Relaxed structures from a DFT study of the reaction GeH4(g) → GeH3* + H* (dissociative adsorption; GeH3 goes to the C atom and H to the Si atom) at an atom of a step's edge and a top atom bonded to it (bare C and bare Si) on otherwise H-covered 4H-SiC(0001) with bilayer steps

They can include metastable forms and reference structures, such as a clean host or a free molecule. Learned potentials proposed many of the starting structures, and made any amorphous part.

A slab (C80GeH66Si80), relaxed in r2SCAN+rVV10 with the first 96 atoms held:
227
Lattice="12.2996 0 0 0 21.3035 0 0 0 22.5" pbc="T T F"
H 0 1.775 6
H 3.075 1.775 6
H 6.15 1.775 6
H 9.225 1.775 6
H 1.537 4.438 6
H 4.612 4.438 6
H 7.687 4.438 6
H 10.762 4.438 6
H 0 7.101 6
H 3.075 7.101 6
H 6.15 7.101 6
H 9.225 7.101 6
H 1.537 9.764 6
H 4.612 9.764 6
H 7.687 9.764 6
H 10.762 9.764 6
H 0 12.427 6
H 3.075 12.427 6
H 6.15 12.427 6
H 9.225 12.427 6
H 1.537 15.09 6
H 4.612 15.09 6
H 7.687 15.09 6
H 10.762 15.09 6
H 0 17.753 6
H 3.075 17.753 6
H 6.15 17.753 6
H 9.225 17.753 6
H 1.537 20.416 6
H 4.612 20.416 6
H 7.687 20.416 6
H 10.762 20.416 6
C 0 1.775 7.08
C 3.075 1.775 7.08
C 6.15 1.775 7.08
C 9.225 1.775 7.08
C 1.537 4.438 7.08
C 4.612 4.438 7.08
C 7.687 4.438 7.08
C 10.762 4.438 7.08
C 0 7.101 7.08
C 3.075 7.101 7.08
C 6.15 7.101 7.08
C 9.225 7.101 7.08
C 1.537 9.764 7.08
C 4.612 9.764 7.08
C 7.687 9.764 7.08
C 10.762 9.764 7.08
C 0 12.427 7.08
C 3.075 12.427 7.08
C 6.15 12.427 7.08
C 9.225 12.427 7.08
C 1.537 15.09 7.08
C 4.612 15.09 7.08
C 7.687 15.09 7.08
C 10.762 15.09 7.08
C 0 17.753 7.08
C 3.075 17.753 7.08
C 6.15 17.753 7.08
C 9.225 17.753 7.08
C 1.537 20.416 7.08
C 4.612 20.416 7.08
C 7.687 20.416 7.08
C 10.762 20.416 7.08
Si 0 0 7.707
Si 3.075 0 7.707
Si 6.15 0 7.707
Si 9.225 0 7.707
Si 1.537 2.663 7.707
Si 4.612 2.663 7.707
Si 7.687 2.663 7.707
Si 10.762 2.663 7.707
Si 0 5.326 7.707
Si 3.075 5.326 7.707
Si 6.15 5.326 7.707
Si 9.225 5.326 7.707
Si 1.537 7.989 7.707
Si 4.612 7.989 7.707
Si 7.687 7.989 7.707
Si 10.762 7.989 7.707
Si 0 10.652 7.707
Si 3.075 10.652 7.707
Si 6.15 10.652 7.707
Si 9.225 10.652 7.707
Si 1.537 13.315 7.707
Si 4.612 13.315 7.707
Si 7.687 13.315 7.707
Si 10.762 13.315 7.707
Si 0 15.978 7.707
Si 3.075 15.978 7.707
Si 6.15 15.978 7.707
Si 9.225 15.978 7.707
Si 1.537 18.641 7.707
Si 4.612 18.641 7.707
Si 7.687 18.641 7.707
Si 10.762 18.641 7.707
C 0 0.006 9.546
C 3.075 0.007 9.547
C 6.15 0.007 9.547
C 9.225 0.007 9.547
C 1.537 2.649 9.579
C 10.762 2.65 9.579
C 4.613 2.65 9.579
C 7.687 2.651 9.58
C 0 5.297 9.602
C 3.074 5.297 9.601
C 6.15 5.296 9.606
C 9.225 5.298 9.603
C 1.537 7.969 9.602
C 4.609 7.973 9.589
C 7.687 7.968 9.604
C 10.762 7.969 9.604
C 0 10.644 9.61
C 3.073 10.648 9.607
C 6.153 10.647 9.607
C 9.229 10.646 9.611
C 1.537 13.322 9.593
C 4.613 13.319 9.598
C 7.688 13.322 9.593
C 10.763 13.321 9.595
C 0 15.996 9.6
C 3.075 15.995 9.6
C 6.15 15.995 9.6
C 9.225 15.996 9.6
C 1.538 18.677 9.65
C 4.613 18.677 9.65
C 7.687 18.677 9.65
C 10.762 18.677 9.65
Si 0 1.756 10.172
Si 3.074 1.757 10.172
Si 6.15 1.757 10.172
Si 9.225 1.757 10.172
Si 1.538 4.401 10.23
Si 4.608 4.401 10.23
Si 7.689 4.401 10.232
Si 10.764 4.401 10.23
Si 0.004 7.068 10.234
Si 3.078 7.071 10.233
Si 6.138 7.07 10.212
Si 9.227 7.067 10.232
Si 1.543 9.747 10.246
Si 10.767 9.745 10.245
Si 7.688 9.752 10.22
Si 0.003 12.43 10.205
Si 3.075 12.426 10.219
Si 6.15 12.429 10.217
Si 9.224 12.434 10.205
Si 1.538 15.098 10.213
Si 4.613 15.098 10.215
Si 7.687 15.1 10.212
Si 10.763 15.101 10.213
Si 0 17.771 10.244
Si 3.075 17.77 10.244
Si 6.15 17.77 10.244
Si 9.225 17.771 10.244
Si 4.609 9.765 10.287
Si 1.538 20.496 10.256
Si 4.612 20.496 10.257
Si 7.687 20.496 10.257
Si 10.762 20.496 10.256
H -0.001 12.464 11.698
H 3.057 12.477 11.706
H 6.173 12.477 11.705
H 9.223 12.462 11.698
H 1.536 15.094 11.703
H 4.613 15.099 11.705
H 7.689 15.093 11.703
H 10.762 15.094 11.704
H 0 17.737 11.736
H 3.075 17.737 11.736
H 6.15 17.737 11.736
H 9.225 17.737 11.736
C -0.001 1.587 12.048
C 3.075 1.588 12.048
C 6.15 1.59 12.049
C 9.225 1.587 12.049
C 1.535 4.292 12.118
C 4.612 4.296 12.12
C 7.689 4.294 12.122
C 10.762 4.294 12.119
C 0 6.993 12.122
C 3.066 6.991 12.121
C 6.158 6.988 12.138
C 9.226 6.993 12.123
C 1.544 9.637 12.121
C 7.689 9.638 12.122
C 10.763 9.635 12.124
C 4.604 9.657 12.111
Si 1.538 0.519 12.346
Si 4.612 0.52 12.346
Si 7.687 0.52 12.346
Si 10.762 0.518 12.346
Si 6.084 8.812 12.495
H 1.551 10.654 12.537
H 7.65 10.661 12.518
H 10.764 10.651 12.543
Si 0.001 3.362 12.719
Si 3.072 3.364 12.719
Si 6.149 3.364 12.72
Si 9.228 3.361 12.72
Si 1.54 6.088 12.732
Si 4.595 6.09 12.728
Si 7.698 6.083 12.737
Si 10.768 6.086 12.734
Si 3.12 8.804 12.724
Si 9.229 8.766 12.747
Si 0.012 8.772 12.75
H 1.538 21.204 13.699
H 4.613 21.205 13.699
H 7.687 21.205 13.699
H 10.761 21.202 13.698
H 9.228 3.35 14.211
H 12.297 3.349 14.21
H 3.075 3.351 14.21
H 6.149 3.353 14.211
H 1.534 6.089 14.225
H 4.616 6.099 14.223
H 7.691 6.099 14.232
H 10.76 6.095 14.226
H 0 8.77 14.242
H 3.104 8.759 14.223
H 9.212 8.774 14.241
H 6.16 8.589 14.32
H 5.098 10.524 15.404
Ge 5.856 9.255 15.722
H 7.231 9.5 16.312
H 5.057 8.223 16.488

A slab (C80GeH66Si80), relaxed in r2SCAN+rVV10 with the first 96 atoms held:
227
Lattice="12.2996 0 0 0 21.3035 0 0 0 22.5" pbc="T T F"
H 0 1.775 6
H 3.075 1.775 6
H 6.15 1.775 6
H 9.225 1.775 6
H 1.537 4.438 6
H 4.612 4.438 6
H 7.687 4.438 6
H 10.762 4.438 6
H 0 7.101 6
H 3.075 7.101 6
H 6.15 7.101 6
H 9.225 7.101 6
H 1.537 9.764 6
H 4.612 9.764 6
H 7.687 9.764 6
H 10.762 9.764 6
H 0 12.427 6
H 3.075 12.427 6
H 6.15 12.427 6
H 9.225 12.427 6
H 1.537 15.09 6
H 4.612 15.09 6
H 7.687 15.09 6
H 10.762 15.09 6
H 0 17.753 6
H 3.075 17.753 6
H 6.15 17.753 6
H 9.225 17.753 6
H 1.537 20.416 6
H 4.612 20.416 6
H 7.687 20.416 6
H 10.762 20.416 6
C 0 1.775 7.08
C 3.075 1.775 7.08
C 6.15 1.775 7.08
C 9.225 1.775 7.08
C 1.537 4.438 7.08
C 4.612 4.438 7.08
C 7.687 4.438 7.08
C 10.762 4.438 7.08
C 0 7.101 7.08
C 3.075 7.101 7.08
C 6.15 7.101 7.08
C 9.225 7.101 7.08
C 1.537 9.764 7.08
C 4.612 9.764 7.08
C 7.687 9.764 7.08
C 10.762 9.764 7.08
C 0 12.427 7.08
C 3.075 12.427 7.08
C 6.15 12.427 7.08
C 9.225 12.427 7.08
C 1.537 15.09 7.08
C 4.612 15.09 7.08
C 7.687 15.09 7.08
C 10.762 15.09 7.08
C 0 17.753 7.08
C 3.075 17.753 7.08
C 6.15 17.753 7.08
C 9.225 17.753 7.08
C 1.537 20.416 7.08
C 4.612 20.416 7.08
C 7.687 20.416 7.08
C 10.762 20.416 7.08
Si 0 0 7.707
Si 3.075 0 7.707
Si 6.15 0 7.707
Si 9.225 0 7.707
Si 1.537 2.663 7.707
Si 4.612 2.663 7.707
Si 7.687 2.663 7.707
Si 10.762 2.663 7.707
Si 0 5.326 7.707
Si 3.075 5.326 7.707
Si 6.15 5.326 7.707
Si 9.225 5.326 7.707
Si 1.537 7.989 7.707
Si 4.612 7.989 7.707
Si 7.687 7.989 7.707
Si 10.762 7.989 7.707
Si 0 10.652 7.707
Si 3.075 10.652 7.707
Si 6.15 10.652 7.707
Si 9.225 10.652 7.707
Si 1.537 13.315 7.707
Si 4.612 13.315 7.707
Si 7.687 13.315 7.707
Si 10.762 13.315 7.707
Si 0 15.978 7.707
Si 3.075 15.978 7.707
Si 6.15 15.978 7.707
Si 9.225 15.978 7.707
Si 1.537 18.641 7.707
Si 4.612 18.641 7.707
Si 7.687 18.641 7.707
Si 10.762 18.641 7.707
C 0 0.006 9.546
C 3.075 0.006 9.546
C 6.15 0.007 9.546
C 9.224 0.007 9.546
C 1.537 2.649 9.578
C 10.762 2.65 9.579
C 4.613 2.65 9.579
C 7.687 2.651 9.58
C 0 5.297 9.601
C 3.074 5.296 9.6
C 6.15 5.296 9.609
C 9.225 5.298 9.603
C 1.537 7.969 9.602
C 4.608 7.975 9.592
C 7.686 7.968 9.606
C 10.761 7.969 9.604
C 0.001 10.644 9.609
C 3.072 10.649 9.607
C 6.154 10.647 9.607
C 9.232 10.647 9.609
C 1.538 13.322 9.594
C 4.614 13.319 9.598
C 7.689 13.322 9.591
C 10.763 13.321 9.596
C 0 15.996 9.6
C 3.076 15.994 9.6
C 6.15 15.994 9.6
C 9.225 15.996 9.6
C 1.538 18.677 9.649
C 4.613 18.677 9.65
C 7.687 18.677 9.65
C 10.762 18.677 9.649
Si 0 1.756 10.172
Si 3.074 1.756 10.172
Si 6.15 1.757 10.173
Si 9.225 1.756 10.172
Si 1.537 4.4 10.231
Si 4.606 4.399 10.233
Si 7.691 4.4 10.235
Si 10.764 4.4 10.231
Si 0.003 7.067 10.234
Si 3.076 7.068 10.235
Si 6.137 7.069 10.211
Si 9.228 7.065 10.235
Si 1.542 9.746 10.248
Si 10.769 9.745 10.246
Si 7.693 9.754 10.213
Si 0.003 12.43 10.207
Si 3.075 12.428 10.22
Si 6.152 12.431 10.215
Si 9.225 12.435 10.206
Si 1.538 15.099 10.213
Si 4.613 15.098 10.216
Si 7.688 15.1 10.213
Si 10.763 15.102 10.214
Si 0 17.771 10.245
Si 3.075 17.77 10.245
Si 6.15 17.77 10.245
Si 9.225 17.771 10.245
Si 4.607 9.771 10.281
Si 1.538 20.496 10.257
Si 4.613 20.496 10.257
Si 7.687 20.496 10.257
Si 10.762 20.496 10.257
H 0 12.463 11.699
H 3.063 12.473 11.708
H 6.178 12.473 11.701
H 9.221 12.461 11.699
H 1.536 15.095 11.704
H 4.612 15.093 11.707
H 7.689 15.091 11.704
H 10.762 15.094 11.704
H 0 17.737 11.736
H 3.075 17.736 11.736
H 6.15 17.736 11.736
H 9.225 17.737 11.736
C 3.075 1.587 12.048
C 6.15 1.588 12.049
C 9.225 1.586 12.048
C 12.298 1.585 12.048
C 1.534 4.289 12.117
C 4.612 4.294 12.119
C 7.689 4.293 12.122
C 10.762 4.293 12.118
C 0 6.993 12.121
C 3.064 6.985 12.119
C 9.226 6.993 12.124
C 1.544 9.634 12.119
C 4.599 9.647 12.114
C 7.691 9.64 12.121
C 10.762 9.635 12.124
C 6.157 6.985 12.164
Si 1.537 0.518 12.346
Si 4.612 0.519 12.347
Si 7.687 0.518 12.347
Si 10.762 0.516 12.346
Si 6.088 8.808 12.417
H 1.557 10.649 12.542
H 7.635 10.661 12.519
H 10.765 10.65 12.545
Si 0 3.36 12.72
Si 3.071 3.362 12.72
Si 6.148 3.363 12.721
Si 9.228 3.359 12.721
Si 1.536 6.084 12.733
Si 4.586 6.082 12.741
Si 10.769 6.085 12.735
Si 3.108 8.788 12.736
Si 7.706 6.077 12.75
Si 0.012 8.771 12.752
Si 9.231 8.765 12.754
H 1.538 21.202 13.698
H 4.613 21.204 13.699
H 7.687 21.203 13.699
H 10.761 21.201 13.699
H 5.366 12.697 13.93
H 3.074 3.35 14.21
H 9.227 3.348 14.211
H 12.297 3.348 14.21
H 6.149 3.352 14.212
H 1.531 6.087 14.225
H 4.595 6.078 14.232
H 7.713 6.077 14.241
H 10.762 6.095 14.227
H 3.081 8.746 14.226
H 0 8.77 14.243
H 9.213 8.777 14.244
H 3.265 11.491 14.525
Ge 4.673 11.842 14.977
H 5.468 10.563 15.211
H 4.601 12.611 16.291

A slab (C80GeH66Si80), relaxed in r2SCAN+rVV10 with the first 96 atoms held:
227
Lattice="12.2996 0 0 0 21.3035 0 0 0 22.5" pbc="T T F"
H 0 1.775 6
H 3.075 1.775 6
H 6.15 1.775 6
H 9.225 1.775 6
H 1.537 4.438 6
H 4.612 4.438 6
H 7.687 4.438 6
H 10.762 4.438 6
H 0 7.101 6
H 3.075 7.101 6
H 6.15 7.101 6
H 9.225 7.101 6
H 1.537 9.764 6
H 4.612 9.764 6
H 7.687 9.764 6
H 10.762 9.764 6
H 0 12.427 6
H 3.075 12.427 6
H 6.15 12.427 6
H 9.225 12.427 6
H 1.537 15.09 6
H 4.612 15.09 6
H 7.687 15.09 6
H 10.762 15.09 6
H 0 17.753 6
H 3.075 17.753 6
H 6.15 17.753 6
H 9.225 17.753 6
H 1.537 20.416 6
H 4.612 20.416 6
H 7.687 20.416 6
H 10.762 20.416 6
C 0 1.775 7.08
C 3.075 1.775 7.08
C 6.15 1.775 7.08
C 9.225 1.775 7.08
C 1.537 4.438 7.08
C 4.612 4.438 7.08
C 7.687 4.438 7.08
C 10.762 4.438 7.08
C 0 7.101 7.08
C 3.075 7.101 7.08
C 6.15 7.101 7.08
C 9.225 7.101 7.08
C 1.537 9.764 7.08
C 4.612 9.764 7.08
C 7.687 9.764 7.08
C 10.762 9.764 7.08
C 0 12.427 7.08
C 3.075 12.427 7.08
C 6.15 12.427 7.08
C 9.225 12.427 7.08
C 1.537 15.09 7.08
C 4.612 15.09 7.08
C 7.687 15.09 7.08
C 10.762 15.09 7.08
C 0 17.753 7.08
C 3.075 17.753 7.08
C 6.15 17.753 7.08
C 9.225 17.753 7.08
C 1.537 20.416 7.08
C 4.612 20.416 7.08
C 7.687 20.416 7.08
C 10.762 20.416 7.08
Si 0 0 7.707
Si 3.075 0 7.707
Si 6.15 0 7.707
Si 9.225 0 7.707
Si 1.537 2.663 7.707
Si 4.612 2.663 7.707
Si 7.687 2.663 7.707
Si 10.762 2.663 7.707
Si 0 5.326 7.707
Si 3.075 5.326 7.707
Si 6.15 5.326 7.707
Si 9.225 5.326 7.707
Si 1.537 7.989 7.707
Si 4.612 7.989 7.707
Si 7.687 7.989 7.707
Si 10.762 7.989 7.707
Si 0 10.652 7.707
Si 3.075 10.652 7.707
Si 6.15 10.652 7.707
Si 9.225 10.652 7.707
Si 1.537 13.315 7.707
Si 4.612 13.315 7.707
Si 7.687 13.315 7.707
Si 10.762 13.315 7.707
Si 0 15.978 7.707
Si 3.075 15.978 7.707
Si 6.15 15.978 7.707
Si 9.225 15.978 7.707
Si 1.537 18.641 7.707
Si 4.612 18.641 7.707
Si 7.687 18.641 7.707
Si 10.762 18.641 7.707
C 0 0.006 9.546
C 3.075 0.006 9.546
C 6.15 0.007 9.546
C 9.224 0.007 9.546
C 1.537 2.649 9.578
C 10.762 2.65 9.579
C 4.613 2.65 9.579
C 7.687 2.651 9.579
C 0 5.297 9.601
C 3.074 5.296 9.601
C 6.15 5.296 9.609
C 9.225 5.298 9.603
C 1.537 7.969 9.602
C 4.608 7.975 9.592
C 7.687 7.968 9.606
C 10.762 7.968 9.604
C 0.001 10.644 9.609
C 3.072 10.649 9.607
C 6.155 10.648 9.608
C 9.232 10.647 9.609
C 1.537 13.322 9.592
C 4.613 13.32 9.597
C 7.688 13.322 9.594
C 10.763 13.321 9.596
C 0 15.996 9.6
C 3.075 15.995 9.6
C 6.15 15.995 9.6
C 9.225 15.996 9.6
C 1.538 18.677 9.649
C 4.613 18.677 9.65
C 7.687 18.677 9.65
C 10.762 18.677 9.649
Si 0 1.755 10.172
Si 3.074 1.756 10.172
Si 6.15 1.756 10.173
Si 9.225 1.756 10.172
Si 1.537 4.4 10.23
Si 4.606 4.399 10.233
Si 7.691 4.399 10.235
Si 10.764 4.4 10.231
Si 0.003 7.067 10.234
Si 3.076 7.068 10.236
Si 6.137 7.069 10.211
Si 9.228 7.065 10.235
Si 1.543 9.747 10.247
Si 10.769 9.745 10.246
Si 7.694 9.754 10.212
Si 0.003 12.43 10.206
Si 3.074 12.429 10.218
Si 6.15 12.432 10.218
Si 9.225 12.435 10.206
Si 1.538 15.099 10.214
Si 4.613 15.099 10.215
Si 7.688 15.101 10.214
Si 10.763 15.102 10.214
Si 0 17.771 10.245
Si 3.075 17.77 10.245
Si 6.15 17.771 10.245
Si 9.225 17.772 10.244
Si 4.609 9.772 10.28
Si 1.538 20.495 10.257
Si 4.612 20.496 10.257
Si 7.687 20.496 10.257
Si 10.762 20.495 10.256
H 0.001 12.464 11.698
H 3.056 12.475 11.703
H 6.167 12.475 11.706
H 9.223 12.46 11.698
H 1.537 15.092 11.704
H 4.614 15.097 11.705
H 7.688 15.093 11.704
H 10.762 15.093 11.704
H 0 17.737 11.737
H 3.075 17.736 11.736
H 6.15 17.736 11.736
H 9.225 17.737 11.736
C -0.001 1.585 12.048
C 3.075 1.587 12.048
C 6.15 1.589 12.049
C 9.225 1.586 12.048
C 1.534 4.289 12.117
C 4.612 4.294 12.119
C 7.69 4.293 12.122
C 10.762 4.294 12.118
C 0 6.993 12.121
C 3.065 6.986 12.122
C 9.227 6.993 12.124
C 1.545 9.635 12.119
C 4.602 9.641 12.113
C 7.694 9.639 12.119
C 10.763 9.636 12.123
C 6.157 6.983 12.164
Si 1.537 0.518 12.346
Si 4.612 0.519 12.347
Si 7.687 0.519 12.347
Si 10.762 0.516 12.346
Si 6.091 8.806 12.415
H 1.557 10.65 12.541
H 7.638 10.659 12.518
H 10.765 10.651 12.545
Si 0 3.36 12.719
Si 3.072 3.361 12.719
Si 6.149 3.363 12.722
Si 9.228 3.359 12.721
Si 1.536 6.084 12.734
Si 4.587 6.082 12.742
Si 10.77 6.085 12.735
Si 3.108 8.79 12.737
Si 7.707 6.076 12.75
Si 0.013 8.772 12.752
Si 9.233 8.765 12.753
H 1.538 21.201 13.698
H 4.613 21.203 13.699
H 7.687 21.204 13.699
H 10.762 21.198 13.697
H 3.843 11.743 13.932
H 3.074 3.349 14.21
H 9.227 3.348 14.212
H 12.297 3.347 14.21
H 6.15 3.353 14.212
H 1.53 6.086 14.225
H 4.597 6.077 14.233
H 7.714 6.077 14.241
H 10.762 6.095 14.227
H 0.001 8.77 14.242
H 3.079 8.763 14.228
H 9.215 8.776 14.243
H 3.618 14.193 14.32
Ge 3.78 12.835 14.988
H 5.068 12.825 15.8
H 2.602 12.592 15.921

A slab (C80GeH66Si80), relaxed in r2SCAN+rVV10 with the first 96 atoms held:
227
Lattice="12.2996 0 0 0 21.3035 0 0 0 22.5" pbc="T T F"
H 0 1.775 6
H 3.075 1.775 6
H 6.15 1.775 6
H 9.225 1.775 6
H 1.537 4.438 6
H 4.612 4.438 6
H 7.687 4.438 6
H 10.762 4.438 6
H 0 7.101 6
H 3.075 7.101 6
H 6.15 7.101 6
H 9.225 7.101 6
H 1.537 9.764 6
H 4.612 9.764 6
H 7.687 9.764 6
H 10.762 9.764 6
H 0 12.427 6
H 3.075 12.427 6
H 6.15 12.427 6
H 9.225 12.427 6
H 1.537 15.09 6
H 4.612 15.09 6
H 7.687 15.09 6
H 10.762 15.09 6
H 0 17.753 6
H 3.075 17.753 6
H 6.15 17.753 6
H 9.225 17.753 6
H 1.537 20.416 6
H 4.612 20.416 6
H 7.687 20.416 6
H 10.762 20.416 6
C 0 1.775 7.08
C 3.075 1.775 7.08
C 6.15 1.775 7.08
C 9.225 1.775 7.08
C 1.537 4.438 7.08
C 4.612 4.438 7.08
C 7.687 4.438 7.08
C 10.762 4.438 7.08
C 0 7.101 7.08
C 3.075 7.101 7.08
C 6.15 7.101 7.08
C 9.225 7.101 7.08
C 1.537 9.764 7.08
C 4.612 9.764 7.08
C 7.687 9.764 7.08
C 10.762 9.764 7.08
C 0 12.427 7.08
C 3.075 12.427 7.08
C 6.15 12.427 7.08
C 9.225 12.427 7.08
C 1.537 15.09 7.08
C 4.612 15.09 7.08
C 7.687 15.09 7.08
C 10.762 15.09 7.08
C 0 17.753 7.08
C 3.075 17.753 7.08
C 6.15 17.753 7.08
C 9.225 17.753 7.08
C 1.537 20.416 7.08
C 4.612 20.416 7.08
C 7.687 20.416 7.08
C 10.762 20.416 7.08
Si 0 0 7.707
Si 3.075 0 7.707
Si 6.15 0 7.707
Si 9.225 0 7.707
Si 1.537 2.663 7.707
Si 4.612 2.663 7.707
Si 7.687 2.663 7.707
Si 10.762 2.663 7.707
Si 0 5.326 7.707
Si 3.075 5.326 7.707
Si 6.15 5.326 7.707
Si 9.225 5.326 7.707
Si 1.537 7.989 7.707
Si 4.612 7.989 7.707
Si 7.687 7.989 7.707
Si 10.762 7.989 7.707
Si 0 10.652 7.707
Si 3.075 10.652 7.707
Si 6.15 10.652 7.707
Si 9.225 10.652 7.707
Si 1.537 13.315 7.707
Si 4.612 13.315 7.707
Si 7.687 13.315 7.707
Si 10.762 13.315 7.707
Si 0 15.978 7.707
Si 3.075 15.978 7.707
Si 6.15 15.978 7.707
Si 9.225 15.978 7.707
Si 1.537 18.641 7.707
Si 4.612 18.641 7.707
Si 7.687 18.641 7.707
Si 10.762 18.641 7.707
C 0 0.006 9.546
C 3.075 0.007 9.546
C 6.15 0.006 9.546
C 9.225 0.006 9.546
C 1.538 2.65 9.578
C 7.687 2.649 9.577
C 10.762 2.65 9.578
C 4.613 2.65 9.579
C 0 5.297 9.601
C 3.075 5.297 9.601
C 6.15 5.3 9.603
C 9.225 5.297 9.601
C 1.538 7.968 9.602
C 4.613 7.969 9.605
C 7.687 7.969 9.604
C 10.762 7.968 9.602
C 0 10.645 9.606
C 3.076 10.644 9.609
C 6.149 10.644 9.61
C 9.225 10.645 9.607
C 1.538 13.321 9.595
C 4.612 13.321 9.595
C 7.687 13.321 9.595
C 10.762 13.321 9.595
C 0 15.995 9.6
C 3.075 15.995 9.6
C 6.15 15.995 9.6
C 9.225 15.994 9.6
C 1.538 18.677 9.65
C 4.612 18.677 9.649
C 7.687 18.677 9.649
C 10.762 18.677 9.649
Si 0 1.757 10.172
Si 3.075 1.757 10.172
Si 6.15 1.757 10.172
Si 9.225 1.757 10.172
Si 1.537 4.401 10.23
Si 4.613 4.402 10.23
Si 7.687 4.4 10.228
Si 10.762 4.401 10.23
Si 0 7.066 10.233
Si 3.075 7.066 10.233
Si 6.15 7.07 10.24
Si 9.225 7.066 10.233
Si 1.536 9.745 10.239
Si 4.613 9.744 10.248
Si 7.687 9.744 10.243
Si 10.763 9.745 10.24
Si 0 12.428 10.205
Si 3.075 12.428 10.206
Si 6.15 12.428 10.207
Si 9.225 12.428 10.206
Si 1.537 15.101 10.214
Si 4.612 15.1 10.214
Si 7.687 15.1 10.214
Si 10.762 15.101 10.214
Si 0 17.772 10.245
Si 3.075 17.772 10.245
Si 6.15 17.772 10.245
Si 9.225 17.772 10.245
Si 1.538 20.497 10.257
Si 4.612 20.497 10.257
Si 7.687 20.497 10.257
Si 10.762 20.497 10.257
H 0 12.461 11.697
H 3.075 12.463 11.698
H 6.15 12.462 11.699
H 9.225 12.462 11.698
H 1.537 15.092 11.704
H 4.612 15.093 11.704
H 7.687 15.093 11.705
H 10.762 15.093 11.704
H 0 17.735 11.736
H 3.075 17.735 11.736
H 6.15 17.735 11.736
H 9.225 17.736 11.736
C 0 1.588 12.048
C 3.075 1.589 12.048
C 6.15 1.588 12.048
C 9.225 1.588 12.048
C 1.537 4.294 12.117
C 4.612 4.295 12.118
C 7.688 4.292 12.113
C 10.762 4.295 12.117
C 0 6.993 12.12
C 3.074 6.992 12.12
C 6.151 6.995 12.133
C 9.225 6.992 12.121
C 1.533 9.638 12.111
C 4.609 9.637 12.128
C 7.69 9.638 12.118
C 10.764 9.638 12.113
Si 1.538 0.52 12.347
Si 4.612 0.52 12.347
Si 7.687 0.52 12.347
Si 10.762 0.52 12.347
H 1.536 10.652 12.536
H 4.599 10.654 12.546
H 7.699 10.652 12.541
H 10.762 10.652 12.538
Si 0 3.364 12.719
Si 3.075 3.364 12.719
Si 6.151 3.364 12.718
Si 9.225 3.364 12.718
Si 1.537 6.086 12.734
Si 4.611 6.086 12.736
Si 7.691 6.081 12.734
Si 10.763 6.086 12.734
Si 0 8.772 12.746
Si 3.064 8.769 12.745
Si 9.23 8.771 12.744
Si 6.153 8.777 12.778
H 1.538 21.203 13.698
H 4.612 21.203 13.698
H 7.687 21.203 13.698
H 10.762 21.202 13.698
H 0 3.352 14.209
H 3.075 3.352 14.21
H 6.153 3.354 14.209
H 9.222 3.353 14.208
H 1.538 6.094 14.225
H 4.608 6.094 14.229
H 7.7 6.067 14.223
H 10.762 6.095 14.226
H 0 8.778 14.236
H 3.029 8.77 14.232
H 9.243 8.781 14.233
Ge 6.22 8.985 15.163
H 6.688 10.419 15.434
H 7.204 8.048 15.849
H 4.865 8.812 15.837
